Relaxed structures from a DFT study of CH on Se's site in free-standing monolayer 1T-PtSe2

They can include metastable forms and reference structures, such as a clean host or a free molecule. Learned potentials proposed many of the starting structures, and made any amorphous part.

A slab (CHPt25Se49, charge +2, net moment 1 μB), relaxed in r2SCAN+rVV10:
76
Lattice="18.4222 0 0 -9.2111 15.9541 0 0 0 19" pbc="T T F"
Se 16.535 1.002 7.744
Se -0.001 4.263 7.711
Se 3.655 4.232 7.848
Se 14.735 4.252 7.824
Se 5.529 7.415 7.796
Se 9.239 7.419 7.834
Se -1.851 7.466 7.804
Se 1.853 7.461 7.776
Se 7.384 10.599 7.775
Se -0.01 10.66 7.839
Se 3.679 10.651 7.808
Se 5.483 13.862 7.82
Se 1.719 1.06 7.886
Se 5.481 1.051 7.868
Se 9.22 1.051 7.873
Se 12.944 1.059 7.898
Se 7.367 4.221 7.854
Se 11.082 4.235 7.895
Se 12.915 7.451 7.867
Se -3.695 10.662 7.879
Se 11.075 10.667 7.879
Se -1.862 13.841 7.881
Se 1.832 13.843 7.865
Se -5.553 13.855 7.9
Se 9.246 13.874 7.862
Pt -1.725 3.152 9.065
Pt 1.807 3.223 9.085
Pt 12.903 3.2 9.135
Pt 0.012 6.384 9.083
Pt 3.68 6.371 9.121
Pt 7.372 6.37 9.145
Pt 1.843 9.577 9.134
Pt 5.527 9.557 9.112
Pt 7.369 12.736 9.1
Pt 3.615 0.031 9.2
Pt 7.35 0.011 9.195
Pt 11.07 0 9.201
Pt 5.494 3.196 9.17
Pt 9.224 3.194 9.181
Pt -3.65 6.365 9.156
Pt 11.071 6.364 9.177
Pt -5.521 9.579 9.204
Pt -1.84 9.579 9.164
Pt 9.222 9.562 9.151
Pt -7.389 12.8 9.219
Pt -3.703 12.784 9.209
Pt -0.009 12.772 9.187
Pt 3.681 12.762 9.162
Pt 5.572 15.93 9.231
Pt 18.277 0.08 9.265
C -0.915 1.704 10.406
Se -1.761 5.257 10.426
Se 1.811 5.308 10.446
Se 0.014 8.485 10.449
Se 3.689 8.492 10.437
Se 7.365 8.497 10.449
Se 5.54 11.667 10.435
Se 11.112 2.138 10.513
Se 3.586 2.176 10.499
Se 7.355 2.157 10.493
Se 5.519 5.334 10.484
Se 9.209 5.327 10.508
Se 12.953 5.287 10.507
Se -3.662 8.488 10.499
Se 11.05 8.489 10.499
Se -5.544 11.71 10.537
Se -1.847 11.698 10.511
Se 1.849 11.687 10.485
Se 9.174 11.682 10.471
Se 7.345 14.745 10.505
Se -3.726 14.931 10.519
Se -0.006 14.905 10.515
Se 3.699 14.876 10.536
Se -7.453 14.967 10.566
Se 15.593 1.78 10.837
H -0.375 2.056 11.289

A slab (CHPt25Se49, charge +2, net moment 1 μB), relaxed in r2SCAN+rVV10:
76
Lattice="18.4222 0 0 -9.2111 15.9541 0 0 0 19" pbc="T T F"
Se 1.877 1.043 7.776
Se 16.564 1.05 7.808
Se 0.001 4.283 7.803
Se 5.541 1.073 7.912
Se 12.9 1.067 7.921
Se 14.751 4.248 7.944
Se 3.656 4.26 7.943
Se -1.848 7.447 7.916
Se 1.851 7.448 7.939
Se 0 10.635 7.948
Se -5.529 13.81 7.916
Se -1.839 13.825 7.939
Se 1.847 13.829 7.95
Se 5.533 13.818 7.941
Se 9.193 13.844 7.945
Se 9.219 1.077 7.957
Se 7.359 4.262 8
Se 11.056 4.262 7.986
Se 5.497 7.439 8.024
Se 12.884 7.442 7.984
Se 9.185 7.456 8.029
Se -3.697 10.626 7.957
Se 3.688 10.634 7.977
Se 11.035 10.639 8.002
Se 7.355 10.658 8.024
Pt -1.795 3.168 9.118
Pt 3.686 0.001 9.202
Pt 14.763 0.008 9.222
Pt 0.02 0.153 9.214
Pt 1.712 3.101 9.21
Pt 0.001 6.363 9.216
Pt 7.374 0.005 9.261
Pt 11.07 0.004 9.271
Pt 5.49 3.19 9.273
Pt 9.215 3.192 9.31
Pt 12.933 3.193 9.265
Pt -3.67 6.354 9.26
Pt 3.646 6.351 9.313
Pt 11.05 6.382 9.325
Pt -1.839 9.563 9.268
Pt 1.844 9.564 9.284
Pt 5.515 9.576 9.341
Pt 12.893 9.571 9.309
Pt -7.384 12.793 9.277
Pt -3.685 12.76 9.263
Pt 0.008 12.762 9.274
Pt 3.698 12.768 9.284
Pt 7.378 12.806 9.313
Pt 7.345 6.379 9.352
Pt 9.197 9.589 9.352
C 0.403 1.894 10.132
Se 3.62 2.108 10.546
Se 14.852 2.124 10.543
Se -1.785 5.23 10.539
Se -7.376 14.954 10.549
Se 7.352 2.126 10.604
Se 11.097 2.132 10.599
Se 1.767 5.226 10.576
Se 5.489 5.289 10.647
Se 12.922 5.306 10.62
Se -3.667 8.474 10.595
Se 0 8.466 10.585
Se 3.663 8.484 10.645
Se -5.529 11.716 10.606
Se -1.838 11.692 10.596
Se 1.854 11.697 10.613
Se 5.539 11.728 10.645
Se 9.22 11.741 10.647
Se -3.7 14.904 10.568
Se 0.012 14.897 10.597
Se 3.729 14.913 10.588
Se 7.419 14.996 10.578
Se 9.213 5.314 10.655
Se 7.359 8.511 10.68
Se 11.057 8.51 10.654
H 0.303 1.952 11.224

A slab (CHPt25Se49, charge +2, net moment 3 μB), relaxed in r2SCAN+rVV10:
76
Lattice="18.4222 0 0 -9.2111 15.9541 0 0 0 19" pbc="T T F"
Se 16.555 0.975 7.741
Se 0.027 4.28 7.698
Se 3.684 4.254 7.837
Se 10.929 4.314 7.774
Se 5.538 7.435 7.801
Se 9.228 7.446 7.845
Se -1.847 7.461 7.797
Se 1.858 7.477 7.774
Se 7.397 10.595 7.797
Se -0.009 10.668 7.834
Se 3.687 10.655 7.818
Se 5.496 13.837 7.831
Se 1.727 1.063 7.904
Se 5.476 1.058 7.882
Se 9.218 1.056 7.883
Se 12.965 1.061 7.928
Se 7.345 4.236 7.853
Se 14.742 4.205 7.874
Se 12.922 7.442 7.877
Se -3.696 10.661 7.872
Se 11.082 10.67 7.905
Se -1.864 13.847 7.877
Se 1.842 13.843 7.871
Se -5.559 13.86 7.909
Se 9.255 13.864 7.885
Pt -1.671 3.13 9.056
Pt 1.823 3.233 9.076
Pt 12.869 3.212 9.127
Pt 0.018 6.392 9.079
Pt 3.687 6.387 9.117
Pt 1.838 9.59 9.136
Pt 5.529 9.564 9.129
Pt 7.377 12.721 9.124
Pt 3.614 0.031 9.219
Pt 7.343 0.015 9.204
Pt 11.069 0.01 9.212
Pt 5.486 3.201 9.188
Pt 9.204 3.2 9.187
Pt -3.649 6.341 9.156
Pt 7.368 6.38 9.154
Pt 11.062 6.374 9.18
Pt -5.511 9.57 9.219
Pt -1.846 9.576 9.158
Pt 9.229 9.565 9.184
Pt -3.711 12.783 9.209
Pt -0.016 12.782 9.187
Pt 3.681 12.764 9.179
Pt 5.586 15.909 9.231
Pt 18.282 0.064 9.279
Pt -7.384 12.8 9.25
C -0.904 1.672 10.425
Se -1.745 5.239 10.416
Se 1.819 5.318 10.435
Se 0.005 8.489 10.449
Se 3.678 8.503 10.446
Se 3.573 2.177 10.508
Se 7.338 2.154 10.519
Se 11.086 2.17 10.499
Se 5.511 5.344 10.49
Se 9.203 5.334 10.505
Se 12.917 5.291 10.493
Se -3.657 8.468 10.502
Se 7.361 8.503 10.472
Se 11.058 8.494 10.532
Se -1.858 11.695 10.511
Se 1.831 11.698 10.497
Se 5.535 11.672 10.462
Se 9.18 11.684 10.511
Se 7.355 14.733 10.53
Se -3.733 14.924 10.531
Se -0.018 14.912 10.524
Se 3.7 14.887 10.544
Se -5.539 11.703 10.557
Se -7.448 14.964 10.591
Se 15.6 1.777 10.799
H -0.369 2.042 11.302

A slab (CHPt25Se49, net moment 1 μB), relaxed in r2SCAN+rVV10:
76
Lattice="18.4222 0 0 -9.2111 15.9541 0 0 0 19" pbc="T T F"
Se 16.55 1.041 7.846
Se 0.005 4.295 7.844
Se 1.857 1.055 7.862
Se 5.538 1.076 8.016
Se 12.888 1.069 8.005
Se 3.718 4.273 8.003
Se 14.737 4.256 8.012
Se -1.85 7.451 8.004
Se 1.872 7.456 8.006
Se 0.004 10.636 8.032
Se -5.531 13.812 8.016
Se -1.843 13.828 8.034
Se 1.846 13.825 8.033
Se 5.533 13.797 8.007
Se 9.212 13.787 8.002
Se 9.215 1.073 8.06
Se 7.379 4.248 8.099
Se 11.068 4.249 8.096
Se 5.54 7.437 8.093
Se 9.225 7.437 8.119
Se 12.908 7.436 8.095
Se -3.69 10.629 8.059
Se 3.703 10.626 8.056
Se 7.382 10.629 8.093
Se 11.065 10.631 8.098
Pt -0.011 0.136 9.232
Pt -1.701 3.111 9.211
Pt 1.716 3.133 9.231
Pt 3.663 0.013 9.287
Pt 0.013 6.367 9.272
Pt 5.548 15.952 9.273
Pt 7.363 0.003 9.36
Pt 11.066 -0.001 9.357
Pt 5.494 3.185 9.371
Pt 9.223 3.183 9.411
Pt 12.953 3.177 9.363
Pt -3.644 6.341 9.363
Pt 3.672 6.36 9.367
Pt 7.372 6.371 9.426
Pt 11.076 6.369 9.428
Pt -5.513 9.567 9.41
Pt -1.834 9.563 9.357
Pt 1.848 9.566 9.357
Pt 5.533 9.569 9.404
Pt 9.222 9.575 9.426
Pt -7.379 12.794 9.37
Pt -3.689 12.768 9.36
Pt 0.002 12.763 9.358
Pt 3.694 12.762 9.357
Pt 7.382 12.785 9.367
C 0.105 2.064 10.059
Se 3.572 2.125 10.607
Se 14.884 2.101 10.604
Se -1.746 5.207 10.604
Se 1.784 5.232 10.606
Se -7.422 14.988 10.608
Se 7.415 14.983 10.607
Se 7.349 2.115 10.706
Se 11.103 2.114 10.7
Se 5.497 5.299 10.713
Se 9.224 5.305 10.748
Se 12.951 5.287 10.717
Se -3.647 8.475 10.7
Se 0.008 8.468 10.655
Se 3.667 8.493 10.703
Se 7.37 8.509 10.744
Se 11.072 8.505 10.748
Se -5.525 11.723 10.706
Se -1.839 11.697 10.682
Se 1.845 11.699 10.683
Se 5.532 11.723 10.703
Se 9.214 11.735 10.712
Se -3.72 14.912 10.658
Se 0.004 14.891 10.682
Se 3.725 14.905 10.655
H 0.084 2.077 11.156

A slab (CHPt25Se49, charge +1, net moment 2 μB), relaxed in r2SCAN+rVV10:
76
Lattice="18.4222 0 0 -9.2111 15.9541 0 0 0 19" pbc="T T F"
Se 1.872 1.048 7.828
Se 16.557 1.045 7.825
Se 0.005 4.285 7.824
Se 5.54 1.071 7.985
Se 9.215 1.072 8.036
Se 12.888 1.071 7.985
Se 3.7 4.261 7.988
Se 14.733 4.258 7.991
Se -1.852 7.448 7.984
Se 1.859 7.449 7.984
Se -3.69 10.63 8.035
Se 0.003 10.635 8.014
Se 3.696 10.63 8.035
Se -5.527 13.813 7.986
Se -1.839 13.826 8.015
Se 1.846 13.826 8.015
Se 5.532 13.812 7.985
Se 9.214 13.813 7.991
Se 7.369 4.252 8.07
Se 11.062 4.251 8.072
Se 5.528 7.441 8.069
Se 9.215 7.444 8.092
Se 12.903 7.44 8.071
Se 7.373 10.638 8.07
Se 11.055 10.639 8.071
Pt 0.002 0.161 9.223
Pt -1.694 3.106 9.221
Pt 1.706 3.111 9.222
Pt 3.669 0.01 9.26
Pt 7.364 0.002 9.337
Pt 11.065 0.001 9.337
Pt 14.76 0.009 9.258
Pt 5.485 3.183 9.341
Pt 12.945 3.182 9.342
Pt -3.651 6.344 9.341
Pt 3.659 6.346 9.34
Pt 0.004 6.359 9.257
Pt -1.838 9.563 9.336
Pt 1.844 9.563 9.337
Pt -7.383 12.805 9.342
Pt -3.688 12.767 9.337
Pt 0.003 12.762 9.341
Pt 3.694 12.768 9.337
Pt 7.388 12.804 9.341
Pt 9.215 3.186 9.384
Pt 7.362 6.374 9.401
Pt 11.067 6.374 9.402
Pt -5.52 9.573 9.384
Pt 5.526 9.573 9.384
Pt 9.214 9.583 9.402
C 0.006 2.127 10.079
Se 3.563 2.111 10.598
Se 14.868 2.11 10.597
Se -1.761 5.215 10.597
Se 1.77 5.218 10.598
Se 0.003 8.463 10.635
Se -3.719 14.911 10.636
Se 3.726 14.911 10.636
Se -7.415 15.006 10.599
Se 7.42 15.005 10.599
Se 7.338 2.121 10.675
Se 11.091 2.12 10.676
Se 5.489 5.294 10.693
Se 9.214 5.31 10.722
Se 12.94 5.293 10.694
Se -3.659 8.48 10.675
Se 3.666 8.481 10.675
Se 7.366 8.511 10.722
Se 11.062 8.511 10.722
Se -5.536 11.73 10.675
Se -1.843 11.696 10.662
Se 1.849 11.696 10.663
Se 5.542 11.73 10.676
Se 9.213 11.745 10.694
Se 0.003 14.893 10.662
H 0.009 2.127 11.176

A slab (CHPt25Se49, charge +1), relaxed in HSE06:
76
Lattice="18.4601 0 0 -9.23 15.9869 0 0 0 19" pbc="T T F"
Se 1.886 1.043 7.79
Se 16.599 1.067 7.83
Se -0.008 4.276 7.83
Se 5.543 1.075 7.914
Se 9.223 1.073 7.945
Se 12.913 1.071 7.916
Se 3.654 4.276 7.942
Se 11.062 4.274 7.944
Se 14.757 4.27 7.924
Se -1.855 7.467 7.916
Se 12.906 7.467 7.945
Se -3.702 10.66 7.945
Se -5.543 13.847 7.914
Se -1.85 13.857 7.941
Se 9.2 13.882 7.942
Se 7.359 4.271 7.968
Se 1.843 7.468 7.953
Se 5.499 7.465 8.002
Se 9.2 7.478 7.976
Se -0.006 10.662 7.957
Se 3.681 10.664 7.985
Se 7.361 10.689 8.001
Se 11.057 10.675 7.968
Se 1.84 13.859 7.956
Se 5.53 13.854 7.952
Pt 16.609 3.2 9.095
Pt 3.692 0 9.191
Pt 7.376 0.007 9.238
Pt 11.075 0.011 9.243
Pt 14.778 0.019 9.202
Pt 0.032 0.143 9.203
Pt 1.738 3.099 9.203
Pt 5.5 3.2 9.24
Pt 12.927 3.211 9.219
Pt -0.011 6.377 9.203
Pt 14.759 6.384 9.219
Pt -1.856 9.588 9.243
Pt -3.702 12.793 9.238
Pt 11.055 12.821 9.24
Pt 9.218 3.204 9.253
Pt 3.653 6.379 9.282
Pt 7.359 6.4 9.281
Pt 11.059 6.404 9.254
Pt 1.832 9.592 9.268
Pt 5.521 9.602 9.296
Pt 9.213 9.611 9.28
Pt 12.91 9.6 9.253
Pt -0.008 12.794 9.255
Pt 3.685 12.801 9.268
Pt 7.379 12.831 9.282
C 0.475 1.857 10.121
Se 3.643 2.113 10.512
Se 7.363 2.14 10.541
Se 11.094 2.152 10.532
Se 14.84 2.15 10.489
Se 1.773 5.247 10.532
Se -1.826 5.257 10.489
Se 12.917 5.332 10.546
Se -3.701 8.501 10.532
Se -0.02 8.491 10.539
Se -5.556 11.738 10.542
Se -1.861 11.72 10.547
Se -3.715 14.934 10.527
Se -0.004 14.936 10.547
Se -7.392 14.973 10.511
Se 3.713 14.956 10.539
Se 7.419 15.025 10.531
Se 5.507 5.314 10.57
Se 9.221 5.335 10.563
Se 3.664 8.519 10.587
Se 7.373 8.533 10.588
Se 11.066 8.531 10.563
Se 1.833 11.731 10.568
Se 5.531 11.752 10.587
Se 9.227 11.758 10.57
H 0.365 1.922 11.21

A slab (CHPt25Se49, charge -1), relaxed in r2SCAN+rVV10:
76
Lattice="18.4222 0 0 -9.2111 15.9541 0 0 0 19" pbc="T T F"
Se 1.866 1.05 7.881
Se 16.555 1.05 7.881
Se -0.001 4.284 7.88
Se 5.545 1.082 8.04
Se 12.876 1.082 8.04
Se 3.745 4.291 8.012
Se 14.676 4.291 8.013
Se -1.867 7.454 8.039
Se 1.866 7.454 8.039
Se -5.533 13.803 8.04
Se 5.531 13.803 8.04
Se 9.21 13.759 8.014
Se 9.21 1.083 8.091
Se 7.373 4.259 8.133
Se 11.048 4.259 8.133
Se 5.531 7.449 8.133
Se 12.889 7.449 8.133
Se -3.701 10.628 8.091
Se -0.001 10.635 8.058
Se 3.699 10.628 8.092
Se 7.369 10.632 8.134
Se 11.052 10.632 8.134
Se -1.845 13.829 8.058
Se 1.844 13.829 8.058
Se 9.21 7.447 8.159
Pt -0.001 0.138 9.236
Pt -1.724 3.124 9.234
Pt 1.723 3.124 9.234
Pt 3.668 0.01 9.301
Pt 14.753 0.01 9.301
Pt -0.001 6.364 9.3
Pt 7.361 0.004 9.387
Pt 11.059 0.004 9.387
Pt 5.495 3.185 9.401
Pt 9.21 3.189 9.446
Pt 12.926 3.185 9.401
Pt -3.664 6.359 9.401
Pt 3.662 6.36 9.401
Pt -5.525 9.575 9.447
Pt -1.842 9.566 9.387
Pt 1.84 9.566 9.387
Pt 5.524 9.575 9.447
Pt -7.379 12.795 9.402
Pt -3.691 12.769 9.388
Pt -0.001 12.764 9.382
Pt 3.689 12.769 9.388
Pt 7.378 12.795 9.401
Pt 7.36 6.378 9.465
Pt 11.061 6.378 9.465
Pt 9.21 9.583 9.465
C -0.001 2.129 10.022
Se 3.562 2.121 10.618
Se 14.858 2.12 10.618
Se -1.775 5.218 10.618
Se 1.774 5.218 10.617
Se -7.423 15.001 10.619
Se 7.421 15.001 10.619
Se 7.34 2.108 10.744
Se 11.081 2.108 10.744
Se 5.485 5.296 10.744
Se 12.935 5.296 10.744
Se -3.654 8.496 10.744
Se -0.001 8.47 10.683
Se 3.652 8.496 10.744
Se -5.524 11.735 10.744
Se -1.84 11.703 10.71
Se 1.838 11.703 10.711
Se 5.522 11.735 10.744
Se 9.21 11.748 10.745
Se -3.719 14.911 10.684
Se -0.001 14.888 10.71
Se 3.717 14.911 10.684
Se 9.21 5.307 10.786
Se 7.358 8.516 10.786
Se 11.063 8.516 10.786
H 0 2.132 11.12

A slab (CHPt25Se49, charge -1), relaxed in HSE06:
76
Lattice="18.4601 0 0 -9.23 15.9869 0 0 0 19" pbc="T T F"
Se 1.87 1.052 7.91
Se 16.59 1.052 7.91
Se 0 4.291 7.909
Se 3.755 4.299 8.046
Se 14.706 4.3 8.046
Se 9.23 13.784 8.047
Se 5.559 1.085 8.069
Se 9.23 1.087 8.123
Se 12.901 1.085 8.069
Se -1.873 7.469 8.069
Se 1.873 7.469 8.069
Se -3.71 10.648 8.123
Se 3.71 10.648 8.123
Se 0 10.655 8.087
Se -5.544 13.828 8.069
Se 5.544 13.828 8.069
Se -1.848 13.857 8.087
Se 1.849 13.857 8.087
Se 7.39 4.27 8.171
Se 11.07 4.27 8.171
Se 5.547 7.463 8.171
Se 9.23 7.461 8.202
Se 12.914 7.463 8.171
Se 7.387 10.65 8.171
Se 11.074 10.65 8.172
Pt 0 0.134 9.234
Pt -1.73 3.13 9.233
Pt 1.73 3.13 9.233
Pt 3.676 0.009 9.306
Pt 14.784 0.009 9.305
Pt 0 6.376 9.305
Pt 7.378 0.003 9.395
Pt 11.083 0.003 9.395
Pt 5.508 3.191 9.412
Pt 12.952 3.191 9.412
Pt -3.671 6.372 9.412
Pt 3.671 6.372 9.412
Pt -1.845 9.585 9.395
Pt 1.845 9.585 9.395
Pt -7.393 12.819 9.412
Pt -3.697 12.794 9.395
Pt 0 12.789 9.389
Pt 3.698 12.794 9.395
Pt 7.393 12.819 9.412
Pt 9.23 3.195 9.462
Pt 7.376 6.391 9.484
Pt 11.084 6.391 9.484
Pt -5.535 9.594 9.462
Pt 5.536 9.594 9.462
Pt 9.23 9.602 9.484
C 0 2.132 9.997
Se 3.573 2.122 10.602
Se 14.888 2.122 10.602
Se -1.778 5.23 10.602
Se 1.778 5.23 10.602
Se -7.435 15.03 10.603
Se 7.435 15.03 10.603
Se 7.357 2.109 10.733
Se 11.103 2.109 10.734
Se 5.495 5.304 10.736
Se 12.965 5.304 10.736
Se -3.658 8.515 10.734
Se 0 8.486 10.667
Se 3.659 8.514 10.733
Se -1.842 11.726 10.696
Se 1.842 11.726 10.696
Se -5.531 11.759 10.734
Se 5.532 11.759 10.734
Se 9.23 11.774 10.737
Se -3.726 14.941 10.668
Se 0 14.916 10.696
Se 3.727 14.941 10.667
Se 9.23 5.316 10.783
Se 7.373 8.533 10.783
Se 11.088 8.533 10.783
H 0 2.134 11.091

A slab (CHPt25Se49, charge -2, net moment 1 μB), relaxed in r2SCAN+rVV10:
76
Lattice="18.4222 0 0 -9.2111 15.9541 0 0 0 19" pbc="T T F"
Se 1.865 1.051 7.878
Se 16.557 1.052 7.878
Se 0 4.282 7.879
Se 5.544 1.087 8.041
Se 12.88 1.087 8.041
Se 3.748 4.294 8.026
Se 14.674 4.292 8.023
Se -1.87 7.447 8.042
Se 1.873 7.448 8.044
Se -5.538 13.801 8.042
Se 5.539 13.8 8.043
Se 9.21 13.753 8.027
Se 9.213 1.066 8.089
Se -3.687 10.633 8.09
Se -0.002 10.639 8.062
Se 3.691 10.633 8.093
Se -1.838 13.826 8.067
Se 1.839 13.829 8.063
Se 7.375 4.261 8.164
Se 11.047 4.263 8.162
Se 5.536 7.449 8.168
Se 9.212 7.445 8.203
Se 12.885 7.447 8.163
Se 7.371 10.628 8.168
Se 11.052 10.629 8.165
Pt 0 0.139 9.236
Pt -1.723 3.122 9.235
Pt 1.723 3.122 9.237
Pt 3.667 0.011 9.301
Pt 14.755 0.01 9.301
Pt 0 6.363 9.302
Pt 7.364 0.015 9.394
Pt 11.06 0.011 9.393
Pt 5.496 3.183 9.417
Pt 12.926 3.184 9.415
Pt -3.662 6.359 9.415
Pt 3.662 6.36 9.419
Pt -1.847 9.562 9.393
Pt 1.849 9.562 9.395
Pt -7.377 12.795 9.418
Pt -3.7 12.761 9.394
Pt 0.002 12.762 9.389
Pt 3.698 12.763 9.395
Pt 7.377 12.795 9.42
Pt 9.211 3.183 9.471
Pt 7.361 6.373 9.5
Pt 11.064 6.376 9.499
Pt -5.518 9.579 9.472
Pt 5.514 9.581 9.474
Pt 9.214 9.585 9.499
C 0 2.127 10.023
Se 3.555 2.114 10.624
Se 14.866 2.115 10.623
Se -1.768 5.214 10.623
Se 1.766 5.214 10.626
Se -7.421 15.01 10.625
Se 7.422 15.011 10.625
Se -0.001 8.467 10.683
Se -1.841 11.701 10.71
Se 1.842 11.7 10.713
Se -3.723 14.914 10.679
Se 0 14.89 10.71
Se 3.721 14.914 10.682
Se 7.334 2.11 10.767
Se 11.089 2.106 10.763
Se 5.48 5.293 10.774
Se 9.212 5.328 10.829
Se 12.944 5.291 10.77
Se -3.648 8.49 10.764
Se 3.651 8.488 10.771
Se 7.371 8.508 10.821
Se 11.047 8.505 10.827
Se -5.53 11.74 10.769
Se 5.53 11.74 10.773
Se 9.21 11.754 10.774
H -0.001 2.127 11.122

A slab (CHPt25Se49, charge +1, net moment 2 μB), relaxed in HSE06:
76
Lattice="18.4601 0 0 -9.23 15.9869 0 0 0 19" pbc="T T F"
Se 1.87 1.052 7.853
Se 16.593 1.052 7.854
Se 0.002 4.289 7.853
Se 5.553 1.076 8.017
Se 12.912 1.076 8.017
Se 3.709 4.271 8.029
Se 14.756 4.271 8.029
Se -1.86 7.465 8.017
Se 1.865 7.465 8.017
Se 0.002 10.656 8.048
Se -5.54 13.838 8.017
Se 5.544 13.838 8.017
Se 9.232 13.837 8.029
Se -1.845 13.855 8.047
Se 1.849 13.855 8.048
Se 9.232 1.075 8.068
Se 7.385 4.263 8.102
Se 11.08 4.263 8.102
Se 5.54 7.458 8.102
Se 9.232 7.459 8.119
Se 12.925 7.458 8.102
Se -3.698 10.652 8.068
Se 3.703 10.652 8.068
Se 7.388 10.658 8.102
Se 11.077 10.658 8.102
Pt 0.002 0.151 9.219
Pt -1.712 3.121 9.219
Pt 1.716 3.121 9.219
Pt 3.673 0.011 9.262
Pt 7.378 0.002 9.347
Pt 11.086 0.002 9.348
Pt 14.791 0.011 9.263
Pt 0.002 6.37 9.263
Pt -1.842 9.583 9.348
Pt 1.847 9.583 9.348
Pt -3.697 12.794 9.348
Pt 3.701 12.794 9.348
Pt 5.503 3.192 9.353
Pt 9.232 3.192 9.395
Pt 12.962 3.192 9.353
Pt -3.667 6.364 9.353
Pt 3.671 6.364 9.353
Pt 7.379 6.389 9.41
Pt 11.086 6.389 9.41
Pt -5.532 9.593 9.395
Pt 5.537 9.593 9.396
Pt 9.232 9.6 9.41
Pt -7.396 12.823 9.353
Pt 0.002 12.789 9.35
Pt 7.401 12.823 9.353
C 0.002 2.13 10.052
Se 3.568 2.116 10.579
Se 14.896 2.116 10.58
Se -1.768 5.226 10.58
Se 1.772 5.226 10.58
Se 0.002 8.478 10.623
Se -3.731 14.944 10.622
Se 3.735 14.944 10.623
Se -7.432 15.037 10.58
Se 7.436 15.037 10.58
Se 7.355 2.125 10.665
Se 11.11 2.125 10.666
Se 5.505 5.307 10.682
Se 9.233 5.322 10.711
Se 12.96 5.307 10.682
Se -3.669 8.501 10.666
Se 3.673 8.501 10.666
Se 7.382 8.528 10.711
Se 11.083 8.528 10.711
Se -1.847 11.721 10.651
Se 1.851 11.721 10.651
Se -5.547 11.753 10.666
Se 5.551 11.753 10.666
Se 9.232 11.763 10.683
Se 0.002 14.924 10.651
H 0.003 2.13 11.147

A slab (CHPt25Se49, net moment 1 μB), relaxed in HSE06:
76
Lattice="18.4601 0 0 -9.23 15.9869 0 0 0 19" pbc="T T F"
Se 1.862 1.057 7.881
Se 16.581 1.055 7.871
Se -0.007 4.298 7.87
Se 5.544 1.083 8.034
Se 12.905 1.078 8.022
Se 3.709 4.285 8.027
Se 14.751 4.274 8.03
Se -1.865 7.47 8.021
Se 1.866 7.473 8.029
Se -5.549 13.842 8.033
Se 5.537 13.833 8.029
Se 9.221 13.828 8.025
Se 9.225 1.08 8.076
Se 7.383 4.264 8.116
Se 11.078 4.266 8.108
Se 5.538 7.458 8.115
Se 9.23 7.461 8.135
Se 12.921 7.457 8.107
Se -3.706 10.656 8.075
Se -0.004 10.661 8.051
Se 3.701 10.653 8.076
Se 7.386 10.659 8.114
Se 11.075 10.659 8.114
Se -1.854 13.861 8.052
Se 1.842 13.858 8.051
Pt -0.009 0.136 9.225
Pt -1.731 3.132 9.205
Pt 1.723 3.137 9.225
Pt 3.668 0.014 9.283
Pt 14.782 0.007 9.27
Pt 0.001 6.381 9.27
Pt 7.372 0.007 9.356
Pt 11.081 0.004 9.352
Pt 5.5 3.196 9.368
Pt 9.232 3.195 9.404
Pt 12.961 3.193 9.357
Pt -3.669 6.364 9.356
Pt 3.669 6.378 9.369
Pt 7.376 6.391 9.423
Pt 11.085 6.39 9.42
Pt -5.535 9.592 9.404
Pt -1.847 9.587 9.352
Pt 1.843 9.59 9.355
Pt 5.535 9.595 9.403
Pt 9.23 9.601 9.422
Pt -7.401 12.823 9.366
Pt -3.704 12.797 9.356
Pt -0.005 12.793 9.354
Pt 3.693 12.794 9.355
Pt 7.387 12.818 9.368
C 0.126 2.056 10.038
Se 3.579 2.13 10.583
Se 14.897 2.116 10.578
Se -1.768 5.227 10.577
Se 1.777 5.246 10.583
Se -0.002 8.488 10.628
Se -3.732 14.945 10.633
Se 3.725 14.942 10.628
Se -7.438 15.018 10.582
Se 7.422 15.021 10.583
Se 7.36 2.124 10.679
Se 11.115 2.125 10.671
Se 5.5 5.314 10.688
Se 9.233 5.322 10.72
Se 12.96 5.308 10.689
Se -3.667 8.497 10.671
Se 3.666 8.518 10.682
Se 7.375 8.532 10.72
Se 11.084 8.528 10.719
Se -5.544 11.748 10.678
Se -1.851 11.724 10.656
Se 1.84 11.727 10.658
Se 5.532 11.751 10.682
Se 9.225 11.765 10.687
Se -0.002 14.925 10.656
H 0.047 2.101 11.13
